Relaxed structures: P4/mmm Ba2Nb5O9(001) on C2/m AlNbO4(001)

4 cells of Ba2Nb5O9(001) on 3 of AlNbO4(001), with [010] along [1-30]; the film is strained by +2.7% and −4.5% in the plane and +0.8% along its normal. The learned potential PET-MAD placed the film on the substrate, for up to three pairs of terminations. DFT then relaxed up to 6 Å on each side of the interface, with the rest of the substrate held and the rest of the film rigid, and the same atoms of each slab alone.

The interface (18 Al, 8 Ba, 38 Nb and 108 O atoms), relaxed in r2SCAN+rVV10:
172
Lattice="-5.6323 -6.0536 0 5.6323 -6.0536 0 0 0 43.2" pbc="T T F"
O -1.879 -10.065 6.63
O 1.876 -10.065 6.63
O -0.001 -4.011 6.63
O -3.755 -7.833 6.763
O 0 -7.834 6.763
O 3.755 -7.834 6.763
O -1.877 -6.278 6.886
O 1.878 -6.278 6.886
O 0 -0.225 6.886
Al -1.877 -8.267 7.01
Al 1.878 -8.267 7.01
Al 0.001 -2.213 7.01
Nb -3.755 -5.75 7.277
Nb -0.001 -5.75 7.277
Nb 3.754 -5.75 7.277
O -1.879 -8.369 8.8
O 1.876 -8.369 8.8
O -0.001 -2.315 8.8
O -3.756 -5.618 9.065
O -0.001 -5.618 9.065
O 3.754 -5.618 9.065
Nb -1.88 -8.224 10.583
Nb 1.875 -8.224 10.583
Nb -0.003 -2.171 10.583
O -3.756 -7.699 10.781
O -0.002 -7.699 10.781
O 3.753 -7.699 10.781
Al -3.755 -5.762 10.916
Al 0 -5.762 10.916
Al 3.755 -5.762 10.916
O -1.877 -6.107 11.139
O 1.878 -6.106 11.139
O 0.001 -0.053 11.139
O -1.879 -9.992 11.171
O 1.876 -9.992 11.171
O -0.001 -3.939 11.171
O -1.877 -8.058 12.865
O 1.877 -8.058 12.865
O -3.755 -5.881 12.897
O 0 -5.881 12.897
O 3.755 -5.881 12.897
O 0 -2.005 12.865
Al -1.877 -6.231 13.107
Al 1.877 -6.231 13.107
Al 0 -0.178 13.107
O 0 -10.35 13.275
O -1.877 -4.296 13.275
O 1.877 -4.296 13.275
Nb -1.877 -9.824 13.482
Nb 1.877 -9.824 13.482
Nb 0 -3.77 13.482
O -1.877 -6.386 14.934
O 1.877 -6.386 14.934
O 0 -0.332 14.934
O -1.877 -9.683 15.269
O 1.877 -9.683 15.269
O 0 -3.629 15.269
Nb -1.877 -6.245 16.721
Nb 1.877 -6.245 16.721
Nb 0 -0.191 16.721
O -3.755 -5.719 16.927
O 0 -5.719 16.927
O 3.755 -5.719 16.927
Al -1.877 -9.837 17.096
Al 1.877 -9.837 17.096
Al 0 -3.784 17.096
O 0 -10.188 17.306
O -1.877 -8.01 17.337
O 1.877 -8.01 17.337
O -1.877 -4.134 17.306
O 1.877 -4.134 17.306
O 0 -1.957 17.337
O -1.877 -6.056 19.036
O 1.879 -6.08 19.031
O -0.001 -0.026 19.031
O -1.878 -9.968 19.068
O 1.886 -9.957 19.069
O -0.01 -3.903 19.069
Al 0.008 -10.308 19.256
Al 1.869 -4.255 19.256
Al -1.878 -4.245 19.316
O 0 -8.378 19.417
O 1.877 -2.324 19.417
O -1.877 -2.319 19.465
Nb 1.873 -7.853 19.627
Nb -1.877 -7.847 19.577
Nb 0.004 -1.799 19.627
O 0.091 -10.457 21.098
O 1.787 -4.403 21.098
O -1.877 -4.335 21.24
O 1.847 -7.688 21.444
O -1.877 -7.629 21.372
O 0.031 -1.634 21.444
Nb 0 -10.3 22.869
Nb 1.879 -4.247 22.869
Nb -1.877 -4.22 23.034
O -1.877 -9.768 23.135
Al -1.877 -7.8 23.105
Al 1.832 -7.757 23.21
Al 0.046 -1.704 23.209
O 1.856 -9.73 23.466
O -0.043 -8.235 23.512
O 0.022 -3.676 23.465
O 1.922 -2.181 23.511
O -1.877 -2.11 23.569
O -0.046 -12.018 23.69
O -1.877 -6.033 23.689
O 1.925 -5.964 23.69
Ba 3.757 -6.73 26.057
O -1.875 -9.98 26.325
Ba 0.971 -9.894 26.295
O 1 -7.079 26.346
Ba -1.875 -6.882 26.3
O -1.875 -3.983 26.308
Ba 0.911 -3.84 26.295
O 0.882 -1.025 26.346
Nb -1.875 -9.957 28.248
Nb -4.715 -6.942 28.241
Nb 0.965 -6.942 28.241
O -3.302 -5.446 28.237
O -0.448 -5.446 28.237
Nb -1.875 -3.902 28.237
O -0.467 -11.482 28.253
O -3.284 -8.465 28.285
O -0.466 -8.465 28.285
O 2.363 -8.484 28.296
O 2.349 -5.428 28.253
O -0.48 -2.431 28.296
O -1.875 -9.996 30.265
Ba 0.943 -9.982 30.327
O -4.699 -6.96 30.266
O 0.948 -6.96 30.266
Ba 3.757 -6.95 30.311
Ba -1.875 -6.949 30.319
O -1.875 -3.976 30.255
Ba 0.94 -3.929 30.327
O -0.466 -11.505 32.29
O -3.282 -8.478 32.29
O -0.468 -8.479 32.291
O 2.35 -8.478 32.29
O -3.284 -5.452 32.291
O -0.466 -5.451 32.29
O 2.349 -5.452 32.291
O -0.468 -2.426 32.291
Nb -1.875 -9.993 32.386
Nb -4.691 -6.966 32.386
Nb 0.942 -6.966 32.386
Nb -1.874 -3.939 32.386
O 0.94 -9.996 34.345
O -1.876 -6.969 34.345
O 3.756 -6.969 34.345
O 0.94 -3.942 34.345
Nb -0.463 -11.513 34.461
Nb -3.279 -8.486 34.461
Nb -0.469 -8.479 34.462
Nb 2.353 -8.486 34.461
Nb -3.285 -5.453 34.462
Nb -0.463 -5.459 34.461
Nb 2.348 -5.453 34.462
Nb -0.468 -2.426 34.462
Nb -1.873 -9.986 36.416
Nb -4.689 -6.96 36.416
Nb 0.943 -6.96 36.416
Nb -1.873 -3.933 36.416
O -0.468 -11.505 36.526
O -3.284 -8.478 36.526
O -0.466 -8.479 36.527
O 2.348 -8.478 36.526
O -3.282 -5.452 36.527
O -0.468 -5.451 36.526
O 2.35 -5.452 36.527
O -0.466 -2.426 36.527

The strained slab of P4/mmm Ba2Nb5O9(001) alone (8 Ba, 20 Nb and 36 O atoms), relaxed in r2SCAN+rVV10:
64
Lattice="-5.6323 -6.0536 0 5.6323 -6.0536 0 0 0 24" pbc="T T F"
O -1.874 -9.944 6.909
Ba 0.944 -9.937 6.946
O -4.69 -6.918 6.909
Ba -1.873 -6.911 6.946
O 0.942 -6.918 6.909
Ba 3.76 -6.911 6.946
O -1.874 -3.891 6.909
Ba 0.944 -3.884 6.946
O -0.465 -11.454 8.851
Nb -1.873 -9.941 8.862
O -3.281 -8.428 8.851
O -0.465 -8.428 8.851
O 2.351 -8.428 8.851
Nb -4.689 -6.914 8.862
Nb 0.943 -6.914 8.862
O -3.281 -5.401 8.851
O -0.465 -5.401 8.851
O 2.351 -5.401 8.851
Nb -1.873 -3.887 8.862
O -0.465 -2.375 8.851
O -1.874 -9.942 10.856
O -4.69 -6.915 10.856
O 0.942 -6.915 10.856
O -1.874 -3.888 10.856
Ba 0.943 -9.941 10.99
Ba -1.873 -6.914 10.99
Ba 3.759 -6.914 10.99
Ba 0.943 -3.888 10.99
O -0.464 -11.454 12.899
O -3.28 -8.427 12.899
O -0.466 -8.428 12.901
O 2.352 -8.427 12.899
O -3.282 -5.402 12.901
O -0.464 -5.4 12.899
O 2.35 -5.402 12.901
O -0.466 -2.375 12.901
Nb -1.873 -9.942 12.996
Nb -4.689 -6.915 12.996
Nb 0.944 -6.915 12.996
Nb -1.873 -3.888 12.996
O 0.942 -9.945 14.954
O -1.874 -6.918 14.954
O 3.758 -6.918 14.954
O 0.942 -3.892 14.954
Nb -0.461 -11.462 15.07
Nb -3.277 -8.435 15.07
Nb -0.467 -8.428 15.072
Nb 2.355 -8.435 15.07
Nb -3.283 -5.402 15.072
Nb -0.461 -5.408 15.07
Nb 2.349 -5.402 15.072
Nb -0.467 -2.375 15.072
Nb -1.871 -9.936 17.026
Nb -4.687 -6.909 17.026
Nb 0.945 -6.909 17.026
Nb -1.871 -3.882 17.026
O -0.466 -11.454 17.136
O -3.282 -8.427 17.136
O -0.465 -8.428 17.136
O 2.35 -8.427 17.136
O -3.281 -5.402 17.136
O -0.466 -5.401 17.136
O 2.352 -5.402 17.136
O -0.465 -2.375 17.136

The interface (18 Al, 8 Ba, 38 Nb and 108 O atoms), relaxed in r2SCAN+rVV10:
172
Lattice="-5.6323 -6.0536 0 5.6323 -6.0536 0 0 0 43.2" pbc="T T F"
O -1.879 -10.065 6.877
O 1.876 -10.065 6.877
O -0.001 -4.011 6.877
O -3.755 -7.833 7.01
O 0 -7.834 7.01
O 3.755 -7.834 7.01
O -1.877 -6.278 7.133
O 1.878 -6.278 7.133
O 0 -0.225 7.133
Al -1.877 -8.267 7.258
Al 1.878 -8.267 7.258
Al 0.001 -2.213 7.258
Nb -3.755 -5.75 7.524
Nb -0.001 -5.75 7.524
Nb 3.754 -5.75 7.524
O -1.879 -8.369 9.047
O 1.876 -8.369 9.047
O -0.001 -2.315 9.047
O -3.756 -5.618 9.313
O -0.001 -5.618 9.313
O 3.754 -5.618 9.313
Nb -1.88 -8.224 10.83
Nb 1.875 -8.224 10.83
Nb -0.003 -2.171 10.83
O -3.756 -7.699 11.028
O -0.002 -7.699 11.028
O 3.753 -7.699 11.028
Al -3.755 -5.762 11.163
Al 0 -5.762 11.163
Al 3.755 -5.762 11.163
O -1.879 -9.992 11.418
O 1.876 -9.992 11.418
O -1.877 -6.107 11.386
O 1.878 -6.106 11.386
O -0.001 -3.939 11.418
O 0.001 -0.053 11.386
O -1.877 -8.058 13.113
O 1.877 -8.058 13.113
O -3.755 -5.881 13.144
O 0 -5.881 13.144
O 3.755 -5.881 13.144
O 0 -2.005 13.113
Al -1.877 -6.231 13.354
Al 1.877 -6.231 13.354
Al 0 -0.178 13.354
O 0 -10.35 13.522
O -1.877 -4.296 13.522
O 1.877 -4.296 13.522
Nb -1.877 -9.824 13.729
Nb 1.877 -9.824 13.729
Nb 0 -3.77 13.729
O -1.877 -6.386 15.181
O 1.877 -6.386 15.181
O 0 -0.332 15.181
O -1.877 -9.683 15.516
O 1.877 -9.683 15.516
O 0 -3.629 15.516
Nb -1.877 -6.245 16.968
Nb 1.877 -6.245 16.968
Nb 0 -0.191 16.968
O -3.755 -5.719 17.175
O 0 -5.719 17.175
O 3.755 -5.719 17.175
Al -1.877 -9.837 17.343
Al 1.877 -9.837 17.343
Al 0 -3.784 17.343
O 0 -10.188 17.553
O -1.877 -8.01 17.584
O 1.877 -8.01 17.584
O -1.877 -4.134 17.553
O 1.877 -4.134 17.553
O 0 -1.957 17.584
O -1.881 -9.962 19.328
O 1.882 -9.962 19.328
O -1.882 -6.072 19.279
O 1.882 -6.072 19.279
O 0 -3.901 19.306
O 0 -0.023 19.253
Al 0 -10.306 19.505
Al -1.876 -4.253 19.543
Al 1.877 -4.253 19.543
O 0 -8.374 19.632
O -1.891 -2.326 19.712
O 1.892 -2.326 19.712
Nb 0 -1.8 19.829
Nb -1.864 -7.84 19.883
Nb 1.864 -7.84 19.883
O 0.001 -10.454 21.33
O -1.786 -4.418 21.412
O 1.787 -4.419 21.412
O 0 -1.661 21.607
O 1.768 -7.65 21.67
O -1.769 -7.65 21.67
Nb 0.001 -10.358 23.115
Nb -1.881 -4.239 23.189
Nb 1.882 -4.239 23.189
O -1.872 -9.769 23.411
O 1.873 -9.769 23.41
Al -0.001 -1.733 23.37
Al -1.915 -7.826 23.462
Al 1.913 -7.827 23.463
O -1.879 -2.2 23.529
O 1.877 -2.201 23.53
O 0 -12.08 23.734
O 0.001 -3.702 23.702
O -0.002 -8.29 23.823
O -2.112 -6.029 23.878
O 2.114 -6.03 23.878
O -1.383 -10.518 26.046
O 1.388 -10.518 26.046
O -1.484 -7.544 25.996
O 1.489 -7.545 25.995
O -1.458 -4.419 25.988
O 1.464 -4.418 25.987
Nb 0.002 -8.96 26.07
O -4.255 -7.458 26.084
O 4.261 -7.457 26.084
Nb -2.852 -5.975 26.058
Nb 2.856 -5.975 26.057
Nb 0.002 -2.966 26.092
Nb -1.405 -10.511 28.106
Nb 1.409 -10.514 28.106
Nb -4.224 -7.475 28.123
Nb -1.412 -7.479 28.062
Nb 1.418 -7.475 28.061
Nb 4.229 -7.478 28.122
O 0.001 -5.968 28.096
Nb -1.413 -4.455 28.052
Nb 1.418 -4.458 28.052
O 0.001 -12.018 28.194
O -2.815 -8.996 28.159
O 2.817 -8.995 28.159
Nb 0.002 -8.988 30.133
Nb -2.807 -5.967 30.136
Nb 2.811 -5.967 30.136
Nb 0.002 -2.953 30.137
O -1.41 -10.503 30.249
O 1.415 -10.502 30.249
O -1.401 -7.476 30.216
O 1.406 -7.477 30.215
O -1.4 -4.462 30.212
O 1.405 -4.461 30.212
O -4.22 -7.487 30.262
O 4.224 -7.486 30.261
Ba 0.003 -12.017 32.148
Ba -2.813 -8.99 32.148
Ba 2.82 -8.99 32.148
Ba 0.003 -5.963 32.148
O 0 -9 32.29
O -2.817 -5.973 32.29
O 2.816 -5.973 32.29
O 0 -2.946 32.29
O -1.407 -10.511 34.291
O 1.411 -10.51 34.291
Nb 0.003 -8.995 34.274
O -4.223 -7.484 34.291
O -1.405 -7.483 34.291
O 1.409 -7.484 34.291
O 4.228 -7.483 34.291
Nb -2.813 -5.969 34.274
Nb 2.819 -5.969 34.274
O -1.407 -4.457 34.291
O 1.411 -4.457 34.291
Nb 0.003 -2.942 34.274
Ba 0.007 -12.016 36.159
Ba -2.809 -8.989 36.159
Ba 2.823 -8.989 36.159
Ba 0.007 -5.963 36.159
O -0.003 -9.005 36.265
O -2.819 -5.978 36.265
O 2.814 -5.978 36.265
O -0.003 -2.951 36.265

The strained slab of P4/mmm Ba2Nb5O9(001) alone (8 Ba, 20 Nb and 36 O atoms), relaxed in r2SCAN+rVV10:
64
Lattice="-5.6323 -6.0536 0 5.6323 -6.0536 0 0 0 24" pbc="T T F"
O -1.401 -10.492 6.894
O 1.417 -10.491 6.894
O -4.217 -7.465 6.894
O -1.399 -7.465 6.894
O 1.416 -7.465 6.894
O 4.234 -7.465 6.894
O -1.401 -4.438 6.894
O 1.417 -4.438 6.894
Nb 0.009 -8.979 6.979
Nb -2.807 -5.952 6.979
Nb 2.825 -5.952 6.979
Nb 0.009 -2.925 6.979
O 0.008 -12.005 9.029
Nb -1.4 -10.492 8.951
Nb 1.417 -10.492 8.951
O -2.808 -8.979 9.029
O 2.824 -8.979 9.029
Nb -4.216 -7.465 8.951
Nb -1.399 -7.466 8.951
Nb 1.416 -7.465 8.951
Nb 4.233 -7.466 8.951
O 0.008 -5.952 9.029
Nb -1.4 -4.438 8.951
Nb 1.417 -4.439 8.951
Nb 0.008 -8.979 11.016
Nb -2.808 -5.953 11.016
Nb 2.824 -5.953 11.016
Nb 0.008 -2.926 11.016
O -1.4 -10.493 11.101
O 1.417 -10.492 11.101
O -4.216 -7.466 11.101
O -1.4 -7.465 11.101
O 1.416 -7.466 11.101
O 4.233 -7.465 11.101
O -1.4 -4.439 11.101
O 1.417 -4.439 11.101
Ba 0.01 -12.001 13.015
Ba -2.806 -8.975 13.015
Ba 2.826 -8.975 13.015
Ba 0.01 -5.948 13.015
O 0.006 -8.984 13.157
O -2.81 -5.957 13.157
O 2.822 -5.957 13.157
O 0.006 -2.931 13.157
Nb 0.009 -8.98 15.141
Nb -2.807 -5.953 15.141
Nb 2.825 -5.953 15.141
Nb 0.009 -2.926 15.141
O -1.4 -10.495 15.158
O 1.418 -10.494 15.158
O -4.217 -7.468 15.158
O -1.399 -7.468 15.158
O 1.416 -7.468 15.158
O 4.234 -7.468 15.158
O -1.4 -4.442 15.158
O 1.418 -4.441 15.158
Ba 0.013 -12.001 17.026
Ba -2.803 -8.974 17.026
Ba 2.829 -8.974 17.026
Ba 0.013 -5.947 17.026
O 0.004 -8.989 17.131
O -2.812 -5.962 17.131
O 2.82 -5.962 17.131
O 0.004 -2.936 17.131
